Relaxed structures: P4mm BaTiO3(110) on Pca21 HfO2(110)

3 cells of BaTiO3(110) on 2 of HfO2(110), with [1-11] along [1-10]; the film is strained by +4.8% and +2.1% in the plane and −0.5% along its normal. The learned potential PET-MAD placed the film on the substrate, for up to three pairs of terminations. DFT then relaxed up to 6 Å on each side of the interface, with the rest of the substrate held and the rest of the film rigid, and the same atoms of each slab alone.

The strained slab of P4mm BaTiO3(110) alone (21 Ba, 63 O and 21 Ti atoms), relaxed in r2SCAN+rVV10:
105
Lattice="0 7.2403 0 -10.0742 0 0 0 0 33.6" pbc="T T F"
O -6.721 1.011 7.243
O -3.863 4.95 7.327
O -0.528 2.849 7.372
Ba -6.229 5.79 8.244
Ba -3.037 2.639 8.293
O -1.069 5.494 8.336
O -4.073 0.239 8.406
Ba -9.712 0.562 8.444
Ti -3.003 6.017 8.404
O -8.068 3.246 8.499
Ti -9.926 3.969 8.505
Ti -6.689 2.006 8.641
O -5.353 3.062 9.635
O -8.673 5.668 9.786
O -7.118 0.746 9.898
O -1.791 0.704 9.876
O -0.381 3.14 10.011
O -3.556 5.246 9.979
O -6.109 5.384 11.126
Ba -4.584 0.547 11.207
O -2.883 2.877 11.248
Ti -4.732 4.171 11.174
Ti -8.12 6.666 11.228
O -9.499 0.628 11.288
Ti -1.4 1.776 11.276
Ba -8.028 3.116 11.334
Ba -1.261 5.453 11.299
O -5.383 3.051 12.534
O -1.996 0.607 12.646
O -8.696 5.483 12.591
O -7 0.651 12.68
O -0.328 3.076 12.705
O -3.695 5.467 12.688
Ba -9.686 0.607 14.048
O -4.463 0.571 14.049
Ti -6.439 1.776 14.048
O -7.821 2.984 14.049
Ba -2.969 3.02 14.048
Ti -9.797 4.189 14.048
Ba -6.327 5.433 14.048
O -1.105 5.398 14.049
Ti -3.081 6.603 14.048
O -7.023 0.659 15.423
O -0.307 3.073 15.423
O -3.665 5.486 15.423
O -1.986 0.659 15.474
O -5.344 3.072 15.474
O -8.702 5.486 15.474
O -9.5 0.571 16.847
Ba -4.649 0.607 16.846
Ti -1.402 1.776 16.846
Ba -8.006 3.02 16.846
O -2.784 2.984 16.847
Ti -4.76 4.189 16.846
O -6.142 5.398 16.847
Ba -1.29 5.433 16.846
Ti -8.118 6.603 16.846
O -1.986 0.659 18.22
O -5.344 3.073 18.22
O -8.702 5.486 18.22
O -7.023 0.659 18.272
O -0.307 3.072 18.272
O -3.665 5.486 18.272
Ba -9.686 0.607 19.643
O -4.463 0.571 19.645
Ti -6.439 1.776 19.643
O -7.821 2.984 19.645
Ba -2.969 3.02 19.643
Ti -9.797 4.189 19.643
Ba -6.327 5.433 19.643
O -1.105 5.398 19.645
Ti -3.081 6.603 19.643
O -7.023 0.659 21.018
O -0.307 3.073 21.018
O -3.665 5.486 21.018
O -1.986 0.659 21.07
O -5.344 3.072 21.07
O -8.702 5.486 21.07
Ba -4.628 0.62 22.405
Ba -7.986 3.034 22.405
Ba -1.27 5.447 22.405
O -9.523 0.553 22.469
Ti -1.398 1.781 22.471
O -2.807 2.967 22.469
Ti -4.756 4.194 22.471
O -6.165 5.38 22.469
Ti -8.114 6.608 22.471
O -7.033 0.66 23.712
O -0.317 3.074 23.712
O -3.675 5.487 23.712
O -1.92 0.735 23.931
O -5.278 3.148 23.931
O -8.636 5.562 23.931
Ti -6.489 1.644 25.134
Ti -9.848 4.058 25.134
Ti -3.131 6.471 25.134
O -4.441 0.63 25.187
O -7.799 3.043 25.187
O -1.083 5.457 25.187
Ba -9.655 0.641 25.326
Ba -2.939 3.054 25.326
Ba -6.297 5.468 25.326
O -7.096 0.577 26.357
O -0.38 2.99 26.357
O -3.738 5.403 26.357

The interface (21 Ba, 40 Hf, 143 O and 21 Ti atoms), relaxed in r2SCAN+rVV10:
225
Lattice="0 7.2403 0 -10.0742 0 0 0 0 51.2" pbc="T T F"
O -7.279 5.448 6.618
O -2.242 5.448 6.618
Hf -7.733 3.586 7.384
Hf -2.696 3.586 7.384
O -8.729 1.646 7.505
O -6.272 1.599 7.502
O -3.692 1.646 7.505
O -1.235 1.599 7.502
Hf -7.48 7.216 7.552
Hf -2.443 7.216 7.552
O -9.501 4.338 7.664
O -4.464 4.338 7.664
O -8.838 6.777 9.005
O -3.801 6.777 9.005
Hf -10.068 1.331 9.128
Hf -5.031 1.331 9.128
O -6.934 4.017 9.089
O -1.897 4.017 9.089
O -6.289 6.713 9.159
O -1.252 6.713 9.159
Hf -10.07 5.002 9.445
Hf -5.033 5.002 9.445
O -9.409 3.06 9.966
O -4.372 3.06 9.966
O -6.886 1.602 10.321
O -1.849 1.602 10.321
Hf -7.582 6.926 10.903
Hf -2.545 6.926 10.903
Hf -7.568 3.368 11.034
Hf -2.531 3.368 11.034
O -9.385 0.696 11.211
O -4.348 0.696 11.211
O -8.808 5.207 11.157
O -3.771 5.207 11.157
O -6.296 5.075 11.259
O -1.259 5.075 11.259
O -6.862 0.195 12.707
O -1.824 0.195 12.707
O -8.813 3.036 12.672
O -3.776 3.036 12.672
O -6.295 2.921 12.782
O -1.258 2.921 12.782
Hf -10.071 4.745 12.928
Hf -5.034 4.745 12.928
Hf -10.071 1.247 13.056
Hf -5.034 1.247 13.056
O -9.38 6.545 13.562
O -4.343 6.545 13.562
O -6.862 5.05 13.994
O -1.824 5.05 13.994
Hf -7.553 3.107 14.501
Hf -2.515 3.107 14.501
Hf -7.553 6.85 14.628
Hf -2.515 6.85 14.628
O -8.813 1.434 14.774
O -3.776 1.434 14.774
O -9.38 4.16 14.849
O -4.343 4.16 14.849
O -6.295 1.319 14.884
O -1.258 1.319 14.884
O -6.862 3.668 16.325
O -1.824 3.668 16.325
O -8.813 6.509 16.289
O -3.776 6.509 16.289
O -6.295 6.394 16.4
O -1.258 6.394 16.4
Hf -10.071 0.978 16.545
Hf -5.034 0.978 16.545
Hf -10.071 4.721 16.673
Hf -5.034 4.721 16.673
O -9.38 2.778 17.179
O -4.343 2.778 17.179
O -6.862 1.283 17.612
O -1.824 1.283 17.612
Hf -7.553 6.581 18.118
Hf -2.515 6.581 18.118
Hf -7.553 3.083 18.245
Hf -2.515 3.083 18.245
O -8.813 4.907 18.391
O -3.776 4.907 18.391
O -9.38 0.393 18.466
O -4.343 0.393 18.466
O -6.295 4.792 18.501
O -1.258 4.792 18.501
O -3.773 2.773 19.892
O -6.888 7.056 19.908
O -1.766 7.076 19.911
O -1.235 2.693 19.996
O -8.797 2.783 19.952
O -6.317 2.702 20.131
Hf -5.159 0.885 20.24
Hf -5.014 4.444 20.182
Hf -10.025 4.461 20.151
Hf -10.05 0.968 20.304
O -4.309 6.252 20.662
O -9.37 6.27 20.843
O -1.594 4.759 21.517
Hf -2.482 2.819 21.716
O -6.622 4.834 21.74
Hf -2.58 6.623 21.836
Hf -7.486 2.763 21.907
O -6.419 0.841 22.012
O -1.33 1.077 21.961
O -3.857 1.206 21.962
O -8.897 1.245 22.098
O -4.153 3.922 22.116
O -9.126 4.037 22.224
Hf -7.81 6.572 22.218
O -4.036 6.244 23.283
O -6.282 2.795 23.534
O -1.437 6.484 23.488
Hf -5.056 0.699 23.61
O -1.491 2.96 23.552
Hf -5.373 4.699 23.589
Hf -0.395 4.778 23.573
O -9.108 6.445 23.773
Hf -0.382 1.024 23.894
O -6.46 6.43 23.999
O -8.922 1.817 25.068
O -4.036 1.213 25.183
O -0.037 4.23 25.416
O -5.104 4.25 25.505
O -2.498 5.645 25.521
O -1.319 0.922 25.686
Ba -2.591 3.319 26.256
Ti -2.82 7.037 26.391
Ti -9.093 3.006 26.487
O -7.636 4.079 26.666
Ba -9.412 6.483 26.66
Ba -6.051 1.691 26.789
Ti -5.893 5.168 26.927
O -4.679 6.538 26.922
O -8.774 1.735 27.857
O -0.254 4.069 28.038
O -7.099 6.503 27.993
O -1.939 6.54 28.029
O -3.708 1.821 28.159
O -5.325 4.114 28.235
Ba -1.008 1.578 29.421
Ti -0.931 5.172 29.354
O -9.567 6.442 29.424
Ti -7.681 0.335 29.478
O -6.318 1.554 29.452
Ti -4.177 2.914 29.509
Ba -7.794 4 29.517
O -2.759 4.08 29.488
Ba -4.292 6.563 29.525
O -0.29 4.118 30.805
O -7.043 6.49 30.81
O -8.726 1.684 30.87
O -3.662 1.738 30.881
O -5.339 4.123 30.916
O -1.985 6.568 30.898
Ti -2.576 0.41 32.266
O -1.195 1.618 32.267
Ba -6.046 1.654 32.266
Ti -9.293 2.824 32.266
O -7.911 4.032 32.267
Ba -2.688 4.068 32.266
Ti -5.934 5.237 32.266
O -4.553 6.445 32.267
Ba -9.404 6.481 32.266
O -8.709 1.707 33.641
O -5.351 4.121 33.641
O -1.993 6.534 33.641
O -3.672 1.706 33.693
O -0.314 4.12 33.693
O -7.03 6.533 33.693
Ti -7.614 0.41 35.064
O -6.232 1.618 35.065
Ba -1.009 1.654 35.064
Ti -4.255 2.824 35.064
O -2.874 4.032 35.065
Ba -7.725 4.068 35.064
Ti -0.897 5.237 35.064
O -9.59 6.445 35.065
Ba -4.367 6.481 35.064
O -3.672 1.707 36.438
O -0.314 4.121 36.438
O -7.03 6.534 36.438
O -8.709 1.706 36.49
O -5.351 4.12 36.49
O -1.993 6.533 36.49
Ti -2.576 0.41 37.862
O -1.195 1.618 37.863
Ba -6.046 1.654 37.862
Ti -9.293 2.824 37.862
O -7.911 4.032 37.863
Ba -2.688 4.068 37.862
Ti -5.934 5.237 37.862
O -4.553 6.445 37.863
Ba -9.404 6.481 37.862
O -8.709 1.707 39.236
O -5.351 4.121 39.236
O -1.993 6.534 39.236
O -3.672 1.706 39.288
O -0.314 4.12 39.288
O -7.03 6.533 39.288
Ba -1.03 1.668 40.623
Ba -7.746 4.081 40.623
Ba -4.388 6.495 40.623
Ti -7.617 0.415 40.69
O -6.208 1.601 40.688
Ti -4.259 2.829 40.69
O -2.85 4.014 40.688
Ti -0.901 5.242 40.69
O -9.566 6.428 40.688
O -8.699 1.708 41.931
O -5.341 4.121 41.931
O -1.983 6.535 41.931
O -3.737 1.783 42.149
O -0.379 4.196 42.149
O -7.095 6.609 42.149
Ti -2.526 0.279 43.353
O -1.216 1.678 43.405
Ti -9.242 2.692 43.353
O -7.933 4.091 43.405
Ti -5.884 5.105 43.353
O -4.574 6.505 43.405
Ba -6.076 1.689 43.544
Ba -2.718 4.102 43.544
Ba -9.434 6.515 43.544
O -8.636 1.624 44.575
O -5.278 4.038 44.575
O -1.92 6.451 44.575
